Relaxed structures: amorphous SiO2/HfO2 with an oxide layer of 75% C and 25% Sc

Each slab has the added oxide between SiO2 below and HfO2 above. Learned potentials melted, quenched and relaxed it. DFT then relaxed only its middle, for up to 12 steps.

A slab (C6Hf24O111Sc2Si24), relaxed in r2SCAN:
167
Lattice="10.5 0 0 0 10.5 0 0 0 30" pbc="T T F"
O 4.412 6.795 5.292
O 7.144 5.593 5.393
O 6.762 8.245 5.431
O 9.366 8.758 5.44
O 7.743 0.365 5.625
O 1.712 7.989 5.622
O 1.966 5.513 5.828
Si 6.051 6.814 5.807
O 9.973 4.476 5.874
Si 2.872 6.86 6.012
Si 7.913 9.271 6.02
O 7.751 3.126 6.17
Si 8.308 4.665 6.197
O 5.55 1.588 6.301
Si 0.274 8.526 6.26
Si 7.18 1.645 6.501
Si 0.908 4.649 6.733
O 0.64 10.018 6.751
O 3.124 0.401 6.852
O 1.903 3.441 7.256
Si 4.538 0.977 7.419
O 5.881 6.712 7.418
O 10.245 7.582 7.459
O 8.402 5.485 7.594
O 3.268 7.054 7.59
Si 1.796 0.036 7.722
O 7.734 9.245 7.669
O 4.245 4.676 7.794
O 7.498 1.3 8.079
O 0.429 5.288 8.166
Si 4.544 6.226 8.177
Si 9.655 6.299 8.244
Si 3.195 3.532 8.268
O 5.365 10.351 8.27
O 4.045 2.17 8.377
O 1.057 1.199 8.616
Si 6.973 10.341 8.628
O 2.264 9.379 8.767
O 9.163 6.627 9.741
O 4.779 6.658 9.685
O 2.74 3.863 9.82
O 9.677 0.211 10.144
Si 0.527 1.085 10.117
O 7.282 9.966 10.181
O 6.027 3.922 10.264
Si 2.102 9.328 10.383
O 0.075 2.523 10.587
C 5.665 2.938 10.761
O 0.86 8.388 10.796
O 1.718 0.321 10.944
Si 3.887 7.144 10.923
O 3.482 8.705 10.944
O 2.548 6.248 10.96
Si 8.818 6.067 11.227
Si 8.546 10.251 11.19
O 5.321 1.945 11.251
O 9.01 4.46 11.32
Si 2.542 4.632 11.252
O 7.371 6.554 11.713
Si 10.254 3.536 11.783
O 1.128 4.317 11.978
O 8.012 0.906 12.223
O 9.927 6.658 12.233
O 4.838 6.814 12.184
Si 0.072 8.125 12.186
O 9.276 9.156 12.154
O 3.698 4.417 12.345
Si 6.348 7.144 12.828
O 6.535 8.743 13.031
O 9.801 2.677 13.111
O 1.097 8.193 13.425
Si 8.444 1.874 13.469
O 7.285 3.068 13.682
O 3.106 0.407 13.945
Hf 4.149 5.595 13.924
O 5.741 1.454 14.085
C 6.028 2.724 14.071
O 6.131 6.28 14.157
O 3.635 7.605 14.307
O 5.237 3.629 14.388
O 2.137 5.74 14.436
Si 2.053 7.37 14.517
Hf 6.609 10.083 14.468
O 8.479 0.88 14.757
C 2.837 0.26 15.044
O 1.786 3.11 15.561
C 0.795 3.711 15.667
O 10.281 4.242 15.811
O 5.238 9.752 15.76
O 1.49 7.998 15.91
O 7.596 9.175 15.947
O 2.478 0.151 16.154
C 5.896 5.302 16.438
O 4.723 5.432 16.35
O 7.034 5.179 16.628
Sc 8.794 10.494 16.804
O 7.905 1.959 17.231
Hf 5.864 9.035 17.461
Hf 1.889 8.807 17.582
O 3.865 8.397 17.73
O 0.04 9.992 17.868
C 7.265 2.693 18.015
O 5.975 2.82 18.026
O 7.63 9.88 18.248
O 6.039 7.213 18.543
O 0.533 3.466 18.768
O 1.747 7.179 18.751
O 7.85 3.406 18.949
O 5.386 10.344 19.028
O 9.093 7.545 19.115
O 2.251 10.408 19.083
Sc 3.891 7.042 19.267
O 3.815 4.729 19.422
Hf 0.345 0.066 19.828
O 9.061 1.148 19.93
Hf 2.21 3.524 19.875
Hf 7.282 0.082 20.028
Hf 5.387 3.486 19.963
Hf 0.17 6.847 20.025
Hf 7.463 6.828 19.953
O 3.75 2.173 20.113
Hf 9.586 3.361 20.065
O 9.111 5.312 20.261
Hf 3.86 10.453 20.262
O 3.751 8.532 20.49
O 1.066 1.843 20.629
O 6.387 1.764 20.649
O 1.278 5.141 20.647
O 6.347 5.178 20.59
O 0.682 8.755 20.62
O 6.987 8.693 20.682
O 5.035 3.47 22.234
O 10.289 3.468 22.21
O 5.034 6.969 22.233
O 10.288 6.967 22.21
O 5.034 10.468 22.234
O 10.288 10.467 22.21
O 2.317 3.462 22.419
O 7.562 3.471 22.418
O 2.316 6.963 22.417
O 7.561 6.968 22.418
O 2.317 10.464 22.42
O 7.559 10.469 22.42
Hf 1.203 1.713 22.698
Hf 6.447 1.72 22.715
Hf 1.202 5.213 22.695
Hf 6.447 5.218 22.716
Hf 1.202 8.714 22.695
Hf 6.447 8.717 22.715
Hf 3.782 3.462 23.817
Hf 9.039 3.468 23.798
Hf 3.781 6.963 23.815
Hf 9.039 6.967 23.797
Hf 3.783 10.463 23.817
Hf 9.038 10.467 23.798
O 2.634 1.712 24.238
O 5.077 1.716 24.19
O 7.891 1.721 24.233
O 10.33 1.717 24.166
O 2.635 5.213 24.233
O 5.078 5.216 24.191
O 7.893 5.22 24.234
O 10.333 5.215 24.166
O 2.634 8.712 24.233
O 5.078 8.714 24.19
O 7.892 8.717 24.232
O 10.332 8.718 24.165

A slab (C6Hf24O111Sc2Si24), relaxed in r2SCAN:
167
Lattice="10.5 0 0 0 10.5 0 0 0 30" pbc="T T F"
O 4.008 6.889 5.258
O 0.987 2.714 5.396
O 1.86 5.415 5.385
O 1.375 8.033 5.442
O 0.278 0.039 5.589
O 5.607 4.732 5.629
O 6.736 7.254 5.643
O 9.162 8.438 5.796
Si 2.464 6.873 5.855
O 5.872 1.86 5.98
Si 0.933 4.253 6.018
Si 5.41 6.345 5.953
O 9.908 4.815 6.124
Si 0.179 8.973 6.095
Si 1.073 1.298 6.248
O 6.916 9.828 6.242
Si 6.163 3.413 6.446
Si 7.649 8.38 6.434
O 2.594 0.757 6.469
O 7.766 3.491 6.465
Si 6.219 0.589 6.977
Si 8.824 4.387 7.264
O 1.383 4.031 7.547
O 2.664 7.051 7.475
O 5.21 6.527 7.551
O 4.829 0.07 7.673
O 0.377 8.959 7.694
O 0.527 1.597 7.778
Si 3.307 0.58 7.924
O 5.564 3.476 7.947
O 8.032 5.595 7.944
O 7.77 8.082 8.044
O 7.292 1.156 8.089
Si 3.836 6.4 8.402
O 3.392 2.081 8.547
Si 0.557 3.048 8.526
O 9.531 3.603 8.504
O 3.46 4.846 8.525
Si 4.21 3.451 8.81
O 2.446 10.055 8.887
Si 7.974 6.794 9.019
Si 1.087 9.152 9.124
Si 7.455 1.078 9.683
O 4.169 7.072 9.837
O 1.358 7.673 9.79
O 9.349 6.854 9.881
O 1.247 3.166 9.97
O 6.886 10.09 10.039
O 6.763 6.523 10.065
O 10.481 9.791 10.15
O 8.921 1.471 10.338
O 4.481 3.52 10.364
O 6.487 2.085 10.506
Si 0.232 6.962 10.742
Si 5.401 6.854 10.889
O 0.689 5.483 11.242
Si 1.166 3.924 11.409
Si 6.71 9.548 11.566
Si 9.828 9.475 11.636
O 5.716 8.259 11.678
Si 4.301 4.074 11.835
Si 9.385 1.818 11.896
O 4.928 5.606 11.867
O 8.249 9.154 11.896
O 0.013 8.018 11.99
Si 6.424 1.942 12.123
O 10.469 3.033 12.118
O 2.663 3.958 12.116
O 6.141 0.339 12.43
O 10.044 0.405 12.429
O 7.97 2.211 12.665
O 5.299 3.014 12.675
O 8.816 5.949 13.707
C 9.915 5.957 14.083
O 0.513 5.929 14.46
O 4.052 4.841 14.699
O 1.31 2.455 15.105
O 7.528 8.862 15.06
C 5.08 4.626 15.182
O 9.801 8.646 15.268
O 6.527 1.093 15.364
C 7.554 1.592 15.6
O 6.104 4.41 15.675
C 8.648 8.982 15.667
O 8.576 2.067 15.827
C 1.882 2.712 16.078
O 4.336 9.217 16.645
Hf 6.259 9.342 16.782
O 8.568 9.508 16.892
O 2.457 2.972 17.05
O 9.595 4.571 16.994
Sc 0.122 9.114 17.279
C 8.641 4.229 17.525
O 1.536 10.429 17.692
O 6.506 7.705 17.788
O 1.382 7.801 17.9
O 7.648 3.88 18.044
O 6.513 0.29 18.079
Sc 3.137 8.896 18.117
O 10.21 2.024 19.381
O 10.184 9.252 19.425
Hf 1.102 0.627 19.52
O 3.238 7.213 19.546
O 5.131 5.592 19.578
O 4.855 9.234 19.583
O 0.102 5.865 19.7
Hf 6.158 7.408 19.67
O 5.566 2.322 19.858
Hf 1.147 7.521 19.948
Hf 6.271 0.304 19.995
O 2.713 1.525 20.055
Hf 6.425 4.166 20.054
O 7.603 6.07 20.177
O 2.152 9.463 20.178
O 7.329 8.922 20.453
O 8.134 3.769 20.933
O 8.009 0.777 20.963
O 2.849 4.077 21.053
Hf 9.353 5.57 21.137
Hf 3.696 5.815 21.145
Hf 9.119 9.432 21.147
Hf 9.453 2.28 21.154
Hf 3.948 2.439 21.192
Hf 3.707 8.949 21.279
O 4.892 0.395 21.64
O 0.053 0.471 21.599
O 5.133 7.447 21.64
O 10.087 7.585 21.586
O 10.485 3.962 21.748
O 5.332 4.114 21.719
O 2.357 7.331 21.736
O 3.986 2.236 23.334
O 9.237 2.239 23.323
O 3.986 5.735 23.334
O 9.24 5.741 23.32
O 3.982 9.242 23.334
O 9.236 9.249 23.32
O 1.268 2.24 23.525
O 6.514 2.237 23.528
O 1.269 5.737 23.522
O 6.514 5.74 23.52
O 1.265 9.241 23.527
O 6.512 9.24 23.521
Hf 0.152 0.492 23.807
Hf 5.398 0.488 23.817
Hf 0.154 3.988 23.805
Hf 5.401 3.988 23.814
Hf 0.155 7.489 23.803
Hf 5.4 7.489 23.815
Hf 2.738 2.236 24.92
Hf 7.992 2.238 24.91
Hf 2.737 5.734 24.918
Hf 7.99 5.74 24.905
Hf 2.736 9.238 24.921
Hf 7.989 9.24 24.906
O 1.59 0.49 25.341
O 4.034 0.488 25.295
O 6.844 0.487 25.339
O 9.285 0.492 25.283
O 1.59 3.989 25.341
O 4.034 3.984 25.29
O 6.845 3.992 25.336
O 9.285 3.99 25.276
O 1.593 7.486 25.336
O 4.035 7.487 25.29
O 6.846 7.491 25.334
O 9.287 7.492 25.273

A slab (C6Hf24O111Sc2Si24), relaxed in r2SCAN:
167
Lattice="10.5 0 0 0 10.5 0 0 0 30" pbc="T T F"
O 7.545 0.778 5.221
O 10.329 0.141 5.337
O 1.851 8.677 5.449
O 4.796 1.503 5.565
O 2.276 0.732 5.715
O 6.737 3.185 5.733
O 2.401 5.958 5.667
Si 8.825 0.057 5.949
O 8.548 8.969 5.944
Si 6.364 1.635 5.978
O 4.416 7.71 5.95
Si 1.202 10.078 6.042
O 6.147 5.694 6.145
Si 2.773 7.508 6.102
O 2.776 3.269 6.225
Si 3.366 1.736 6.332
Si 2.027 4.667 6.635
O 0.393 4.509 6.681
Si 6.69 4.343 6.845
O 9.346 6.672 6.886
Si 5.548 6.995 6.906
Si 8.456 7.984 7.21
O 8.212 4.478 7.388
O 6.854 7.806 7.418
O 8.913 0.657 7.481
Si 9.656 5.201 7.496
O 6.475 1.238 7.56
O 0.888 9.844 7.633
O 2.497 7.604 7.702
O 3.584 1.217 7.847
O 5.593 3.934 7.988
O 2.55 5.073 8.123
O 4.798 6.534 8.267
Si 7.773 1.135 8.544
O 9.142 8.653 8.515
Si 3.217 6.475 8.613
Si 0.05 9.358 8.935
O 10.115 5.268 9.044
O 8.258 2.552 9.189
Si 3.984 1.067 9.385
Si 5.345 3.66 9.562
O 0.732 8.09 9.7
O 5.214 2.046 9.781
O 7.45 0.241 9.866
O 4.373 10.065 9.914
O 10.361 0.061 9.994
O 2.649 1.459 10.238
O 3.935 4.154 10.155
O 3.071 6.729 10.184
O 6.633 4.322 10.295
Si 7.927 3.363 10.576
Si 10.429 5.098 10.62
O 1.405 4.455 10.948
O 2.158 9.191 11.049
O 9.233 4.118 11.127
O 10.363 6.545 11.314
Si 3.721 9.502 11.294
Si 2.938 4.207 11.438
Si 0.854 7.915 11.377
Si 7.41 0.686 11.465
O 7.332 2.308 11.632
Si 10.302 10.499 11.632
Si 2.446 1.413 11.846
Si 3.339 6.876 11.79
O 4.373 8.147 11.945
O 8.86 0.433 12.142
O 0.939 1.022 12.225
O 10.421 8.982 12.151
O 6.223 0.033 12.294
O 3.645 5.388 12.336
O 3.56 0.275 12.4
O 2.921 2.868 12.371
O 1.917 7.236 12.457
O 9.718 5.069 13.794
Sc 5.236 0.445 13.959
O 6.567 6.785 14.153
C 7.546 7.166 14.557
O 10.25 2.19 14.692
C 10.42 5.309 14.681
C 10.33 1.034 14.784
O 10.426 10.388 14.865
O 6.873 1.28 15.159
O 4.03 1.401 15.184
O 3.225 7.552 15.278
O 0.641 5.542 15.567
O 5.917 9.819 15.569
C 6.41 0.413 15.995
O 3.773 4.551 16.086
C 2.833 7.161 16.282
O 5.667 3.58 16.47
C 4.973 4.691 16.489
O 1.781 2.538 16.701
Hf 3.701 2.458 16.733
O 8.996 3.935 16.841
O 5.426 5.761 17.009
O 9.194 1.367 17.142
O 6.334 0.798 17.232
Sc 7.505 2.76 17.241
O 2.406 6.81 17.314
Hf 0.041 2.93 17.477
O 4.3 1.814 18.613
O 0.089 9.502 18.738
Hf 9.151 0.33 18.841
O 7.01 4.089 18.793
O 0.818 4.383 18.826
O 3.847 4.339 18.919
O 4.224 9.609 18.911
O 7.457 9.648 18.986
Hf 5.667 5.569 19.119
Hf 5.726 0.381 19.29
O 7.607 1.701 19.296
O 10.339 1.974 19.328
Hf 2.356 5.682 19.334
O 6.821 6.952 19.729
O 4.13 6.75 19.777
O 1.829 7.437 20.078
Hf 3.956 2.938 20.461
Hf 3.731 8.605 20.483
Hf 0.384 8.735 20.512
Hf 7.303 3.2 20.577
Hf 0.56 3.317 20.6
Hf 7.634 8.458 20.598
O 2.199 2.143 20.72
O 9.348 7.46 20.656
O 5.605 1.823 20.823
O 9.136 4.037 21.018
O 5.645 4.48 20.972
O 5.673 9.548 21.019
O 9.192 10.04 21.013
O 2.169 4.698 21.056
O 2.152 9.77 21.089
O 0.415 3.352 22.705
O 3.917 3.352 22.702
O 7.419 3.354 22.7
O 0.408 8.604 22.697
O 3.918 8.602 22.697
O 7.428 8.604 22.697
O 0.416 0.631 22.892
O 3.917 0.627 22.893
O 7.419 0.63 22.889
O 0.414 5.878 22.893
O 3.915 5.877 22.894
O 7.416 5.88 22.889
Hf 2.163 4.763 23.187
Hf 5.666 4.764 23.184
Hf 9.164 4.761 23.185
Hf 2.164 10.017 23.181
Hf 5.669 10.015 23.179
Hf 9.167 10.012 23.183
Hf 0.416 2.097 24.287
Hf 3.917 2.099 24.284
Hf 7.419 2.097 24.282
Hf 3.916 7.35 24.281
Hf 7.418 7.35 24.28
Hf 0.413 7.351 24.282
O 2.162 8.643 24.649
O 5.669 8.642 24.649
O 9.166 0.946 24.71
O 2.166 0.951 24.708
O 5.668 0.95 24.707
O 2.166 3.392 24.66
O 5.668 3.392 24.655
O 9.162 3.389 24.659
O 2.164 6.203 24.709
O 5.666 6.202 24.708
O 9.163 6.198 24.709
O 9.167 8.641 24.66

A slab (C6Hf24O111Sc2Si24), relaxed in r2SCAN:
167
Lattice="10.5 0 0 0 10.5 0 0 0 30" pbc="T T F"
O 6.318 6.711 5.349
O 3.939 5.173 5.372
O 8.316 8.392 5.527
O 1.421 1.264 5.603
O 9.181 1.003 5.669
O 1.202 4.577 5.667
O 3.978 0.631 5.803
O 5.67 9.144 5.835
O 0.269 9.429 5.803
O 8.992 4.563 5.865
O 10.44 6.802 5.875
O 6.534 1.057 6.027
Si 5.37 5.598 6.04
Si 6.825 8.054 6.11
Si 0.126 0.5 6.186
O 6.305 4.277 6.197
Si 9.786 8.22 6.234
Si 2.709 4.539 6.259
Si 10.389 5.257 6.348
Si 5.329 0.082 6.478
Si 2.78 1.459 6.472
O 3.137 3.019 6.556
Si 7.97 1.132 6.75
Si 7.769 4.099 6.855
O 8.038 2.604 7.385
O 4.993 6.322 7.441
O 2.613 5.385 7.644
O 7.034 8.044 7.739
O 0.086 0.824 7.798
O 9.595 8.329 7.849
O 8.042 10.459 7.862
O 2.591 0.856 7.973
O 10.423 5.112 7.982
O 5.168 0.045 8.101
O 7.86 4.992 8.205
Si 8.206 8.943 8.428
Si 3.793 6.082 8.484
Si 1.27 0.757 8.899
Si 9.235 4.966 9.074
O 3.52 7.418 9.368
O 4.139 4.821 9.549
Si 5.023 0.6 9.604
O 4.162 1.996 9.626
O 1.361 9.897 9.715
O 1.165 2.034 9.851
O 9.521 3.667 9.976
O 8.364 8.964 10.028
O 8.863 6.147 10.139
O 6.398 1.047 10.347
Si 4.193 3.444 10.415
O 4.42 9.788 10.393
Si 3.821 8.305 10.721
O 5.605 3.424 11.221
Si 1.458 9.819 11.33
Si 1.615 2.265 11.385
O 2.874 3.291 11.412
Si 6.523 2.112 11.607
Si 9.386 3.433 11.578
O 2.479 8.605 11.609
Si 8.948 9.069 11.555
Si 8.426 6.164 11.713
O 4.752 7.427 11.697
O 8.08 2.535 11.818
O 10.482 9.523 11.815
O 1.976 0.756 11.946
O 0.286 2.816 12.144
O 6.866 6.076 12.204
O 8.957 7.588 12.232
O 9.179 4.86 12.326
O 8.082 10.137 12.324
O 1.728 5.863 12.895
Si 5.747 7.035 12.91
O 5.956 1.464 12.95
Sc 6.672 10.215 13.569
O 6.332 8.275 13.689
O 4.089 10.229 13.828
C 1.477 6.363 13.904
C 3.709 0.797 14.107
O 4.782 6.288 14.124
O 3.299 1.822 14.458
O 8.79 6.175 14.543
O 1.216 6.855 14.933
O 1.342 9.821 15.057
O 7.511 0.233 15.315
C 5.145 6.226 15.407
O 8.381 3.581 15.614
C 8.684 6.682 15.559
C 7.307 3.192 15.762
O 6.262 5.888 15.774
O 6.248 2.744 15.983
C 1.797 9.457 16.046
O 4.186 6.52 16.286
O 8.672 7.209 16.612
O 4.719 10.329 16.666
Hf 6.556 0.429 16.886
O 2.232 9.112 17.084
O 7.259 9.414 18.088
O 7.891 1.518 18.256
O 2.768 4.803 18.348
Hf 4.055 6.463 18.329
O 2.736 1.569 18.375
O 5.292 1.581 18.444
O 5.272 4.823 18.441
O 10.497 4.843 18.405
O 8.014 4.859 18.415
O 10.368 1.423 18.494
O 10.093 8.527 18.541
Hf 3.961 10.372 18.492
Sc 9.224 6.522 18.641
O 4.713 8.405 18.591
Hf 9.18 3.229 18.814
Hf 3.897 3.204 18.866
Hf 9.067 10.283 18.87
O 2.332 6.948 19.468
O 2.311 10.008 19.738
O 7.627 6.953 19.787
Hf 1.324 1.427 19.894
Hf 1.346 4.993 19.851
Hf 6.618 5.048 19.908
Hf 6.339 8.542 19.851
Hf 6.589 1.518 20.026
Hf 1.06 8.433 19.956
O 2.441 3.207 20.268
O 7.745 3.199 20.25
O 5.17 6.635 20.328
O 5.13 10.318 20.315
O 5.192 3.201 20.446
O 10.442 3.212 20.393
O 10.436 6.63 20.393
O 7.734 10.278 20.359
O 10.41 10.259 20.452
O 1.072 1.462 22.054
O 6.322 1.463 22.056
O 1.072 4.972 22.052
O 6.322 4.968 22.056
O 1.074 8.47 22.053
O 6.323 8.469 22.056
O 3.795 1.473 22.25
O 9.044 1.474 22.249
O 9.043 4.972 22.248
O 3.795 8.471 22.249
O 9.046 8.471 22.249
O 3.795 4.972 22.25
Hf 4.909 3.223 22.542
Hf 10.158 3.224 22.539
Hf 4.91 6.723 22.539
Hf 10.16 6.722 22.537
Hf 4.91 10.222 22.539
Hf 10.161 10.222 22.537
Hf 2.324 1.469 23.638
Hf 7.575 1.469 23.64
Hf 2.324 4.971 23.638
Hf 7.575 4.971 23.64
Hf 2.324 8.47 23.638
Hf 7.576 8.47 23.639
O 1.032 3.223 24.008
O 6.282 3.221 24.014
O 1.031 6.723 24.01
O 6.282 6.725 24.012
O 1.031 10.222 24.01
O 6.282 10.222 24.012
O 3.472 3.221 24.066
O 8.723 3.223 24.066
O 3.472 6.721 24.064
O 8.723 6.72 24.064
O 3.472 10.221 24.062
O 8.723 10.221 24.062

A slab (C6Hf24O111Sc2Si24), relaxed in r2SCAN:
167
Lattice="10.5 0 0 0 10.5 0 0 0 30" pbc="T T F"
O 1.486 5.811 5.211
O 1.448 0.438 5.505
O 2.027 2.975 5.467
O 0.643 8.482 5.568
O 9.312 0.175 5.886
O 3.98 1.221 5.882
Si 1.259 4.335 5.924
O 6.756 0.891 6.048
O 10.128 4.132 5.964
Si 1.515 7.2 6.12
O 5.111 9.277 6.129
Si 0.287 9.986 6.127
Si 2.407 1.551 6.201
O 3.102 7.544 6.334
Si 5.26 0.381 6.453
Si 8.188 0.898 6.86
Si 4.492 8.036 7.012
O 7.865 5.227 7.141
O 8.543 2.497 7.187
Si 9.067 4.085 7.219
O 5.612 6.841 7.208
O 1.867 4.511 7.428
O 0.76 6.857 7.526
O 2.063 1.444 7.831
O 0.387 9.993 7.75
Si 6.961 6.324 8.006
O 5.217 0.581 8.054
O 8.077 10.421 8.205
Si 0.943 5.465 8.347
O 7.754 7.709 8.439
O 10.018 4.666 8.47
O 4.125 8.691 8.469
Si 0.948 0.635 8.751
Si 7.723 9.164 9.209
Si 4.861 9.972 9.162
O 6.561 5.449 9.33
O 10.433 1.782 9.369
O 1.786 5.796 9.652
O 8.304 3.443 9.823
O 6.238 9.442 9.823
O 1.358 10.212 10.021
O 3.873 0.229 10.142
Si 9.48 2.505 10.492
Si 7.233 4.492 10.453
O 8.685 9.013 10.509
O 8.569 1.351 11.193
O 6.07 3.638 11.214
Si 1.708 6.322 11.163
O 2.125 7.901 11.3
O 2.808 2.466 11.356
Si 1.534 9.429 11.431
Si 3.493 0.981 11.5
O 8.019 5.452 11.485
O 0.14 6.24 11.513
O 10.242 3.288 11.691
O 2.664 5.261 11.96
Si 9.044 9.006 12.098
O 4.933 1.25 12.18
O 0.12 9.385 12.211
Si 9.27 6.022 12.32
O 2.551 10.402 12.284
Si 5.599 2.704 12.458
Si 2.823 3.705 12.459
Si 8.236 1.237 12.765
O 8.826 7.535 12.78
O 8.189 10.116 12.964
O 4.338 3.547 13.146
O 6.976 2.198 13.204
Si 10.392 3.439 13.445
O 1.563 3.466 13.442
O 9.614 4.955 13.512
O 9.517 1.872 13.604
O 4.526 8.552 14.289
O 6.938 6.028 14.485
O 1.511 7.182 14.451
C 4.535 9.611 14.761
O 4.545 0.17 15.239
O 10.377 3.357 15.202
C 7.649 5.73 15.325
C 1.384 6.543 15.396
O 7.829 0.66 15.667
Sc 9.817 1.348 15.652
O 5.752 3.686 15.737
O 0.02 9.869 15.909
C 4.707 3.26 16.006
O 8.344 5.457 16.227
O 1.371 1.052 16.277
O 3.655 2.853 16.279
O 1.263 5.874 16.358
C 1.145 10.287 16.375
C 7.153 0.422 16.698
O 1.976 9.469 16.933
Sc 10.102 4.061 17.001
O 7 9.71 17.13
O 9.249 2.337 17.339
O 6.601 1.379 17.382
O 1.028 3.996 18.52
O 6.423 4.103 18.743
O 8.926 4.348 18.744
O 0.991 0.554 18.849
O 3.518 0.565 18.819
Hf 7.726 2.428 18.786
O 1.073 7.446 18.798
O 6.303 7.396 18.761
O 8.823 7.436 18.799
O 3.534 7.455 18.768
O 3.518 4.027 18.874
O 8.509 0.435 19.019
Hf 7.593 9.067 18.982
Hf 2.173 9.25 18.991
Hf 2.237 2.218 19.095
Hf 2.301 5.79 19.166
Hf 7.459 5.803 19.261
O 6.03 2.076 20.128
Hf 4.972 3.939 20.249
O 6.005 9.423 20.192
Hf 4.779 0.521 20.347
Hf 10.084 0.506 20.296
Hf 10.195 4.027 20.341
Hf 4.873 7.531 20.253
Hf 10.189 7.505 20.313
O 0.828 2.333 20.54
O 0.756 9.265 20.504
O 8.773 2.409 20.649
O 0.841 5.698 20.567
O 5.998 5.739 20.645
O 3.497 9.224 20.734
O 3.506 2.27 20.771
O 3.507 5.809 20.763
O 8.771 5.773 20.828
O 8.762 9.158 20.77
O 4.663 0.512 22.434
O 9.91 0.521 22.422
O 4.667 4.014 22.432
O 9.912 4.019 22.426
O 4.667 7.506 22.437
O 9.914 7.516 22.427
O 2.136 0.507 22.618
O 7.383 0.522 22.626
O 2.137 4.006 22.62
O 7.385 4.024 22.631
O 2.141 7.505 22.625
O 7.385 7.518 22.629
Hf 3.253 2.258 22.911
Hf 8.498 2.271 22.911
Hf 3.255 5.755 22.915
Hf 8.5 5.77 22.915
Hf 3.253 9.258 22.916
Hf 8.498 9.271 22.909
Hf 0.663 0.509 24.006
Hf 5.914 0.517 24.02
Hf 0.664 4.007 24.009
Hf 5.914 4.017 24.022
Hf 0.665 7.507 24.011
Hf 5.916 7.514 24.024
O 1.812 2.256 24.433
O 4.62 2.266 24.389
O 7.063 2.268 24.442
O 9.87 2.267 24.382
O 1.809 5.754 24.434
O 4.617 5.758 24.397
O 7.062 5.77 24.448
O 9.868 5.765 24.388
O 1.808 9.257 24.433
O 4.617 9.264 24.395
O 7.06 9.268 24.439
O 9.867 9.271 24.38
